Relaxed structures from a DFT study of HCOOH adsorbed on Mo(110), with half a layer of O in threefold hollows (2×1)

They can include metastable forms and reference structures, such as a clean host or a free molecule. Learned potentials proposed many of the starting structures, and made any amorphous part.

A slab (CH2Mo64O10), relaxed in r2SCAN+rVV10 with the first 32 atoms held:
77
Lattice="10.8912 0 0 -3.6304 10.2683 0 0 0 25" pbc="T T F"
Mo 0.908 1.284 5
Mo 3.63 1.284 5
Mo 6.353 1.284 5
Mo 9.076 1.284 5
Mo 0 3.851 5
Mo 2.723 3.851 5
Mo 5.446 3.851 5
Mo 8.168 3.851 5
Mo -0.908 6.418 5
Mo 1.815 6.418 5
Mo 4.538 6.418 5
Mo 7.261 6.418 5
Mo -1.815 8.985 5
Mo 0.908 8.985 5
Mo 3.63 8.985 5
Mo 6.353 8.985 5
Mo 0 0 7.223
Mo 2.723 0 7.223
Mo 5.446 0 7.223
Mo 8.168 0 7.223
Mo -0.908 2.567 7.223
Mo 1.815 2.567 7.223
Mo 4.538 2.567 7.223
Mo 7.261 2.567 7.223
Mo -1.815 5.134 7.223
Mo 0.908 5.134 7.223
Mo 3.63 5.134 7.223
Mo 6.353 5.134 7.223
Mo -2.723 7.701 7.223
Mo 0 7.701 7.223
Mo 2.723 7.701 7.223
Mo 5.446 7.701 7.223
Mo 3.607 1.293 9.427
Mo 9.06 1.3 9.43
Mo 2.705 3.866 9.428
Mo 8.149 3.87 9.442
Mo 1.798 6.432 9.428
Mo 7.251 6.421 9.446
Mo 0.893 9.007 9.426
Mo 6.33 9.003 9.418
Mo 0.902 1.291 9.485
Mo 6.349 1.29 9.48
Mo -0.016 3.872 9.495
Mo 5.434 3.851 9.477
Mo -0.905 6.427 9.494
Mo 4.541 6.42 9.483
Mo -1.822 8.994 9.476
Mo 3.623 8.994 9.482
Mo 5.334 0.08 11.631
Mo 10.783 0.078 11.633
Mo 4.423 2.646 11.618
Mo 9.874 2.662 11.636
Mo 3.518 5.227 11.628
Mo 2.619 7.78 11.629
Mo 8.062 7.826 11.585
Mo 1.828 2.537 11.698
Mo 7.26 2.524 11.683
Mo 0.933 5.106 11.701
Mo 6.367 5.12 11.72
Mo 8.974 5.16 11.699
Mo 0.02 7.67 11.687
Mo 5.455 7.678 11.685
Mo -0.889 10.238 11.7
Mo 4.562 10.24 11.696
O 1.302 0.909 12.815
O 6.751 0.904 12.809
O 5.829 3.443 12.81
O 0.414 3.478 12.829
O 4.931 6.058 12.821
O -1.402 8.598 12.816
O 4.029 8.619 12.812
O -0.424 6.059 12.909
O 7.824 5.37 13.565
H -0.984 6.098 14.232
C 8.115 5.721 14.731
O -1.609 6.091 15.087
H 7.341 5.723 15.5

A slab (CH2Mo64O10), relaxed in r2SCAN+rVV10 with the first 32 atoms held:
77
Lattice="10.8912 0 0 -3.6304 10.2683 0 0 0 25" pbc="T T F"
Mo 0.908 1.284 5
Mo 3.63 1.284 5
Mo 6.353 1.284 5
Mo 9.076 1.284 5
Mo 0 3.851 5
Mo 2.723 3.851 5
Mo 5.446 3.851 5
Mo 8.168 3.851 5
Mo -0.908 6.418 5
Mo 1.815 6.418 5
Mo 4.538 6.418 5
Mo 7.261 6.418 5
Mo -1.815 8.985 5
Mo 0.908 8.985 5
Mo 3.63 8.985 5
Mo 6.353 8.985 5
Mo 0 0 7.223
Mo 2.723 0 7.223
Mo 5.446 0 7.223
Mo 8.168 0 7.223
Mo -0.908 2.567 7.223
Mo 1.815 2.567 7.223
Mo 4.538 2.567 7.223
Mo 7.261 2.567 7.223
Mo -1.815 5.134 7.223
Mo 0.908 5.134 7.223
Mo 3.63 5.134 7.223
Mo 6.353 5.134 7.223
Mo -2.723 7.701 7.223
Mo 0 7.701 7.223
Mo 2.723 7.701 7.223
Mo 5.446 7.701 7.223
Mo 3.611 1.29 9.423
Mo 9.051 1.302 9.432
Mo 2.709 3.873 9.439
Mo 8.147 3.864 9.429
Mo 1.813 6.421 9.444
Mo 7.247 6.434 9.421
Mo 0.889 8.998 9.426
Mo 6.337 9.011 9.422
Mo 0.904 1.292 9.48
Mo 6.344 1.293 9.491
Mo -0.005 3.857 9.485
Mo 5.429 3.872 9.492
Mo -0.907 6.422 9.482
Mo 4.539 6.431 9.48
Mo -1.821 8.991 9.483
Mo 3.624 8.995 9.48
Mo 5.335 0.073 11.639
Mo 10.774 0.078 11.627
Mo 4.412 2.635 11.602
Mo 9.853 2.641 11.63
Mo 8.95 5.215 11.632
Mo 2.619 7.785 11.609
Mo 8.066 7.78 11.619
Mo 1.819 2.518 11.683
Mo 7.263 2.54 11.714
Mo 0.904 5.097 11.688
Mo 6.37 5.11 11.679
Mo 3.504 5.158 11.748
Mo 0.021 7.666 11.695
Mo 5.466 7.673 11.673
Mo -0.888 10.229 11.697
Mo 4.548 10.245 11.699
O 1.299 0.899 12.808
O 6.735 0.91 12.825
O 0.39 3.458 12.803
O -0.511 6.04 12.809
O 5.044 6.098 12.836
O -1.419 8.608 12.809
O 4.035 8.609 12.8
O 5.819 3.487 12.872
O 2.872 5.004 13.859
H 5.061 3.914 14.19
C 3.431 4.697 14.917
O 4.573 4.118 15.059
H 2.93 4.901 15.867

A slab (CH2Mo64O10), relaxed in r2SCAN+rVV10 with the first 32 atoms held:
77
Lattice="10.8912 0 0 -3.6304 10.2683 0 0 0 25" pbc="T T F"
Mo 0.908 1.284 5
Mo 3.63 1.284 5
Mo 6.353 1.284 5
Mo 9.076 1.284 5
Mo 0 3.851 5
Mo 2.723 3.851 5
Mo 5.446 3.851 5
Mo 8.168 3.851 5
Mo -0.908 6.418 5
Mo 1.815 6.418 5
Mo 4.538 6.418 5
Mo 7.261 6.418 5
Mo -1.815 8.985 5
Mo 0.908 8.985 5
Mo 3.63 8.985 5
Mo 6.353 8.985 5
Mo 0 0 7.223
Mo 2.723 0 7.223
Mo 5.446 0 7.223
Mo 8.168 0 7.223
Mo -0.908 2.567 7.223
Mo 1.815 2.567 7.223
Mo 4.538 2.567 7.223
Mo 7.261 2.567 7.223
Mo -1.815 5.134 7.223
Mo 0.908 5.134 7.223
Mo 3.63 5.134 7.223
Mo 6.353 5.134 7.223
Mo -2.723 7.701 7.223
Mo 0 7.701 7.223
Mo 2.723 7.701 7.223
Mo 5.446 7.701 7.223
Mo 3.613 1.298 9.429
Mo 9.055 1.303 9.44
Mo 2.706 3.865 9.427
Mo 8.157 3.855 9.445
Mo 1.799 6.438 9.43
Mo 7.239 6.438 9.417
Mo 0.884 8.993 9.427
Mo 6.338 9.001 9.428
Mo 0.891 1.303 9.492
Mo 6.339 1.282 9.471
Mo 0 3.86 9.494
Mo 5.45 3.853 9.488
Mo -0.914 6.426 9.475
Mo 4.53 6.427 9.482
Mo -1.82 8.994 9.484
Mo 3.627 8.99 9.479
Mo 5.339 0.089 11.618
Mo 10.783 0.092 11.63
Mo 4.43 2.667 11.627
Mo 3.531 5.209 11.628
Mo 8.969 5.265 11.593
Mo 2.611 7.787 11.63
Mo 8.064 7.771 11.636
Mo 1.844 2.542 11.699
Mo 7.289 2.574 11.719
Mo 9.901 2.594 11.699
Mo 0.925 5.095 11.691
Mo 6.363 5.117 11.683
Mo 0.023 7.676 11.698
Mo 5.47 7.672 11.696
Mo -0.889 10.237 11.698
Mo 4.536 10.23 11.679
O 1.322 0.911 12.821
O 6.744 0.879 12.815
O 0.45 3.489 12.845
O -0.495 6.04 12.81
O 4.942 6.051 12.817
O -1.426 8.613 12.813
O 4.036 8.609 12.807
O 5.853 3.48 12.898
O 8.603 2.776 13.553
H 6.457 3.369 14.259
C 8.273 3.02 14.731
O 7.083 3.32 15.091
H 9.023 2.997 15.523

A slab (CH2Mo64O10), relaxed in r2SCAN+rVV10 with the first 32 atoms held:
77
Lattice="10.8912 0 0 -3.6304 10.2683 0 0 0 25" pbc="T T F"
Mo 0.908 1.284 5
Mo 3.63 1.284 5
Mo 6.353 1.284 5
Mo 9.076 1.284 5
Mo 0 3.851 5
Mo 2.723 3.851 5
Mo 5.446 3.851 5
Mo 8.168 3.851 5
Mo -0.908 6.418 5
Mo 1.815 6.418 5
Mo 4.538 6.418 5
Mo 7.261 6.418 5
Mo -1.815 8.985 5
Mo 0.908 8.985 5
Mo 3.63 8.985 5
Mo 6.353 8.985 5
Mo 0 0 7.223
Mo 2.723 0 7.223
Mo 5.446 0 7.223
Mo 8.168 0 7.223
Mo -0.908 2.567 7.223
Mo 1.815 2.567 7.223
Mo 4.538 2.567 7.223
Mo 7.261 2.567 7.223
Mo -1.815 5.134 7.223
Mo 0.908 5.134 7.223
Mo 3.63 5.134 7.223
Mo 6.353 5.134 7.223
Mo -2.723 7.701 7.223
Mo 0 7.701 7.223
Mo 2.723 7.701 7.223
Mo 5.446 7.701 7.223
Mo 3.597 1.302 9.431
Mo 2.702 3.876 9.426
Mo 8.153 3.863 9.396
Mo 1.796 6.442 9.428
Mo 7.258 6.427 9.434
Mo 0.883 9.003 9.429
Mo 6.335 8.992 9.438
Mo 0.9 1.291 9.494
Mo 6.355 1.284 9.477
Mo 9.078 1.279 9.451
Mo 0.015 3.86 9.484
Mo 5.447 3.858 9.47
Mo -0.91 6.42 9.485
Mo 4.537 6.421 9.482
Mo -1.834 9.006 9.489
Mo 3.624 8.982 9.476
Mo 5.329 0.076 11.622
Mo 9.809 2.626 11.563
Mo 4.399 2.658 11.604
Mo 9.038 5.142 11.636
Mo 3.555 5.243 11.611
Mo 2.612 7.804 11.619
Mo 8.049 7.798 11.621
Mo 2.716 0.003 11.69
Mo 7.257 2.521 11.663
Mo 0.938 5.131 11.682
Mo 6.405 5.091 11.682
Mo 0.011 7.683 11.698
Mo 5.462 7.651 11.686
Mo 4.538 10.205 11.705
Mo 7.162 10.261 11.738
Mo 1.874 2.608 11.75
O 6.741 0.902 12.804
O 1.339 0.978 12.848
O 5.85 3.455 12.784
O 4.969 6.02 12.805
O -0.508 6.053 12.819
O -1.409 8.632 12.809
O 4.026 8.558 12.823
O 1.323 3.859 13.327
O 9.708 0.182 13.622
O 9.862 2.408 13.75
H 0.568 3.632 13.89
C 9.732 1.276 14.271
H 9.61 1.21 15.357

A slab (CH2Mo64O10), relaxed in rev-vdW-DF2 with the first 32 atoms held:
77
Lattice="10.9054 0 0 -3.6351 10.2817 0 0 0 25.0325" pbc="T T F"
Mo 0.909 1.286 5.006
Mo 3.635 1.286 5.006
Mo 6.361 1.286 5.006
Mo 9.088 1.286 5.006
Mo 0 3.856 5.006
Mo 2.727 3.856 5.006
Mo 5.453 3.856 5.006
Mo 8.179 3.856 5.006
Mo -0.909 6.426 5.006
Mo 1.817 6.426 5.006
Mo 4.544 6.426 5.006
Mo 7.27 6.426 5.006
Mo -1.817 8.997 5.006
Mo 0.909 8.997 5.006
Mo 3.635 8.997 5.006
Mo 6.361 8.997 5.006
Mo 0 0 7.232
Mo 2.727 0 7.232
Mo 5.453 0 7.232
Mo 8.179 0 7.232
Mo -0.909 2.57 7.232
Mo 1.817 2.57 7.232
Mo 4.544 2.57 7.232
Mo 7.27 2.57 7.232
Mo -1.817 5.141 7.232
Mo 0.909 5.141 7.232
Mo 3.635 5.141 7.232
Mo 6.361 5.141 7.232
Mo -2.727 7.711 7.232
Mo 0 7.711 7.232
Mo 2.727 7.711 7.232
Mo 5.453 7.711 7.232
Mo 3.61 1.296 9.437
Mo 9.07 1.302 9.441
Mo 2.706 3.871 9.438
Mo 1.799 6.441 9.438
Mo 0.892 9.02 9.436
Mo 6.337 9.016 9.43
Mo 0.9 1.293 9.496
Mo 6.357 1.292 9.491
Mo -0.018 3.878 9.508
Mo 5.441 3.857 9.491
Mo 8.158 3.876 9.453
Mo -0.907 6.436 9.503
Mo 4.547 6.427 9.496
Mo 7.259 6.429 9.457
Mo -1.825 9.006 9.487
Mo 3.628 9.005 9.494
Mo 5.337 0.084 11.646
Mo 10.793 0.087 11.649
Mo 4.423 2.653 11.633
Mo 3.518 5.237 11.644
Mo 2.619 7.797 11.642
Mo 8.072 7.84 11.601
Mo 1.823 2.545 11.707
Mo 7.261 2.532 11.693
Mo 9.885 2.668 11.653
Mo 0.928 5.117 11.711
Mo 6.366 5.13 11.735
Mo 8.984 5.178 11.709
Mo 0.012 7.686 11.696
Mo 5.456 7.692 11.697
Mo -0.899 10.256 11.708
Mo 4.559 10.258 11.706
O 1.308 0.913 12.839
O 6.763 0.909 12.833
O 5.833 3.45 12.833
O 4.934 6.067 12.847
O -1.4 8.614 12.84
O 4.039 8.632 12.836
O 0.417 3.485 12.854
O -0.415 6.07 12.931
O 7.837 5.358 13.579
H -0.97 6.06 14.279
C 8.128 5.669 14.765
O -1.6 6.021 15.139
H 7.346 5.649 15.537

A slab (CH2Mo64O10), relaxed in vdW-DF2 with the first 32 atoms held:
77
Lattice="11.1831 0 0 -3.7277 10.5435 0 0 0 25.67" pbc="T T F"
Mo 0.932 1.318 5.134
Mo 3.727 1.318 5.134
Mo 6.523 1.318 5.134
Mo 9.319 1.318 5.134
Mo 0 3.954 5.134
Mo 2.796 3.954 5.134
Mo 5.592 3.954 5.134
Mo 8.387 3.954 5.134
Mo -0.932 6.59 5.134
Mo 1.864 6.59 5.134
Mo 4.66 6.59 5.134
Mo 7.456 6.59 5.134
Mo -1.864 9.226 5.134
Mo 0.932 9.226 5.134
Mo 3.727 9.226 5.134
Mo 6.523 9.226 5.134
Mo 0 0 7.417
Mo 2.796 0 7.417
Mo 5.592 0 7.417
Mo 8.387 0 7.417
Mo -0.932 2.636 7.417
Mo 1.864 2.636 7.417
Mo 4.66 2.636 7.417
Mo 7.456 2.636 7.417
Mo -1.864 5.272 7.417
Mo 0.932 5.272 7.417
Mo 3.727 5.272 7.417
Mo 6.523 5.272 7.417
Mo -2.796 7.907 7.417
Mo 0 7.907 7.417
Mo 2.796 7.907 7.417
Mo 5.592 7.907 7.417
Mo 0.925 1.326 9.742
Mo 3.703 1.333 9.679
Mo 6.524 1.327 9.735
Mo 9.3 1.335 9.683
Mo 2.774 3.97 9.679
Mo 5.589 3.96 9.737
Mo 8.371 3.977 9.695
Mo 1.845 6.606 9.676
Mo 4.664 6.594 9.737
Mo 7.449 6.597 9.697
Mo -1.868 9.237 9.732
Mo 3.724 9.234 9.738
Mo 6.499 9.245 9.672
Mo 0.914 9.252 9.674
Mo -0.019 3.977 9.752
Mo -0.929 6.599 9.75
Mo 5.455 0.083 11.942
Mo 11.052 0.079 11.949
Mo 4.511 2.706 11.935
Mo 10.114 2.734 11.948
Mo 3.578 5.363 11.941
Mo 2.673 7.994 11.936
Mo 8.26 8.026 11.906
Mo 1.882 2.593 12.014
Mo 7.466 2.581 11.998
Mo 0.97 5.235 12.008
Mo 6.531 5.231 12.006
Mo 9.177 5.305 12.04
Mo 0.035 7.875 11.992
Mo 5.619 7.87 12.002
Mo -0.905 10.503 12.014
Mo 4.693 10.503 12.011
O 1.331 0.92 13.139
O 6.929 0.916 13.132
O 5.974 3.534 13.117
O 0.417 3.564 13.15
O 5.064 6.197 13.13
O -1.441 8.819 13.136
O 4.139 8.833 13.133
O -0.409 6.234 13.209
O 8.19 5.366 14.152
H -0.892 6.255 14.753
C 8.546 5.724 15.295
O -1.455 6.196 15.604
H 7.854 5.661 16.135

A slab (CH2Mo64O10), relaxed in rev-vdW-DF2 with the first 32 atoms held:
77
Lattice="10.9054 0 0 -3.6351 10.2817 0 0 0 25.0325" pbc="T T F"
Mo 0.909 1.286 5.006
Mo 3.635 1.286 5.006
Mo 6.361 1.286 5.006
Mo 9.088 1.286 5.006
Mo 0 3.856 5.006
Mo 2.727 3.856 5.006
Mo 5.453 3.856 5.006
Mo 8.179 3.856 5.006
Mo -0.909 6.426 5.006
Mo 1.817 6.426 5.006
Mo 4.544 6.426 5.006
Mo 7.27 6.426 5.006
Mo -1.817 8.997 5.006
Mo 0.909 8.997 5.006
Mo 3.635 8.997 5.006
Mo 6.361 8.997 5.006
Mo 0 0 7.232
Mo 2.727 0 7.232
Mo 5.453 0 7.232
Mo 8.179 0 7.232
Mo -0.909 2.57 7.232
Mo 1.817 2.57 7.232
Mo 4.544 2.57 7.232
Mo 7.27 2.57 7.232
Mo -1.817 5.141 7.232
Mo 0.909 5.141 7.232
Mo 3.635 5.141 7.232
Mo 6.361 5.141 7.232
Mo -2.727 7.711 7.232
Mo 0 7.711 7.232
Mo 2.727 7.711 7.232
Mo 5.453 7.711 7.232
Mo 3.599 1.305 9.441
Mo 2.703 3.882 9.437
Mo 8.164 3.868 9.408
Mo 7.266 6.437 9.445
Mo 1.797 6.452 9.44
Mo 0.883 9.015 9.439
Mo 6.342 9.004 9.449
Mo 0.9 1.294 9.507
Mo 6.363 1.286 9.489
Mo 9.09 1.279 9.46
Mo 0.014 3.865 9.493
Mo 5.454 3.863 9.483
Mo -0.912 6.429 9.497
Mo 4.542 6.43 9.492
Mo -1.838 9.018 9.502
Mo 3.628 8.994 9.489
Mo 5.329 0.08 11.637
Mo 9.827 2.628 11.579
Mo 4.403 2.67 11.62
Mo 9.045 5.157 11.648
Mo 3.555 5.258 11.623
Mo 2.611 7.821 11.637
Mo 8.058 7.811 11.64
Mo 2.712 0.007 11.7
Mo 7.26 2.528 11.675
Mo 0.93 5.138 11.691
Mo 6.406 5.104 11.692
Mo 0.004 7.697 11.709
Mo 5.463 7.668 11.698
Mo 4.53 10.223 11.712
Mo 10.801 0 11.755
Mo 1.871 2.617 11.763
O 6.748 0.905 12.826
O 5.861 3.463 12.809
O 4.979 6.032 12.828
O -0.503 6.061 12.841
O -1.405 8.646 12.834
O 4.032 8.577 12.847
O 1.349 0.983 12.87
O 1.34 3.875 13.347
O 9.754 0.185 13.656
O 9.866 2.429 13.768
H 0.575 3.645 13.917
C 9.756 1.289 14.302
H 9.624 1.23 15.395

A slab (CH2Mo64O10), relaxed in vdW-DF2 with the first 32 atoms held:
77
Lattice="11.1831 0 0 -3.7277 10.5435 0 0 0 25.67" pbc="T T F"
Mo 0.932 1.318 5.134
Mo 3.727 1.318 5.134
Mo 6.523 1.318 5.134
Mo 9.319 1.318 5.134
Mo 0 3.954 5.134
Mo 2.796 3.954 5.134
Mo 5.592 3.954 5.134
Mo 8.387 3.954 5.134
Mo -0.932 6.59 5.134
Mo 1.864 6.59 5.134
Mo 4.66 6.59 5.134
Mo 7.456 6.59 5.134
Mo -1.864 9.226 5.134
Mo 0.932 9.226 5.134
Mo 3.727 9.226 5.134
Mo 6.523 9.226 5.134
Mo 0 0 7.417
Mo 2.796 0 7.417
Mo 5.592 0 7.417
Mo 8.387 0 7.417
Mo -0.932 2.636 7.417
Mo 1.864 2.636 7.417
Mo 4.66 2.636 7.417
Mo 7.456 2.636 7.417
Mo -1.864 5.272 7.417
Mo 0.932 5.272 7.417
Mo 3.727 5.272 7.417
Mo 6.523 5.272 7.417
Mo -2.796 7.907 7.417
Mo 0 7.907 7.417
Mo 2.796 7.907 7.417
Mo 5.592 7.907 7.417
Mo 8.372 3.968 9.645
Mo 3.691 1.34 9.68
Mo 6.527 1.319 9.727
Mo 9.329 1.317 9.706
Mo 2.771 3.984 9.676
Mo 5.598 3.962 9.722
Mo -0.931 6.591 9.743
Mo 1.845 6.619 9.677
Mo 4.661 6.594 9.736
Mo 7.455 6.601 9.691
Mo 0.904 9.244 9.679
Mo 3.728 9.226 9.734
Mo 6.506 9.233 9.689
Mo -1.884 9.25 9.744
Mo 0.923 1.326 9.754
Mo 0.019 3.963 9.752
Mo 5.442 0.075 11.93
Mo 4.502 2.739 11.913
Mo 10.04 2.699 11.897
Mo 3.642 5.396 11.917
Mo 2.658 8.009 11.936
Mo 8.242 8.025 11.936
Mo 7.462 2.576 11.971
Mo 6.594 5.221 11.994
Mo 0.98 5.269 11.997
Mo 9.269 5.267 11.953
Mo 0.019 7.877 12.012
Mo 5.62 7.851 12.003
Mo -0.922 10.539 11.999
Mo 4.651 10.457 11.993
Mo 1.947 2.68 12.068
Mo 7.333 10.526 12.077
O 6.917 0.906 13.11
O 6.013 3.535 13.102
O -0.525 6.197 13.143
O 5.107 6.173 13.127
O 4.123 8.784 13.14
O -1.435 8.855 13.13
O 1.405 1.009 13.16
O 1.382 3.97 13.682
O 10.106 0.2 14.085
O 10.15 2.462 14.132
H 0.637 3.744 14.271
C 10.086 1.323 14.697
H 9.985 1.295 15.786
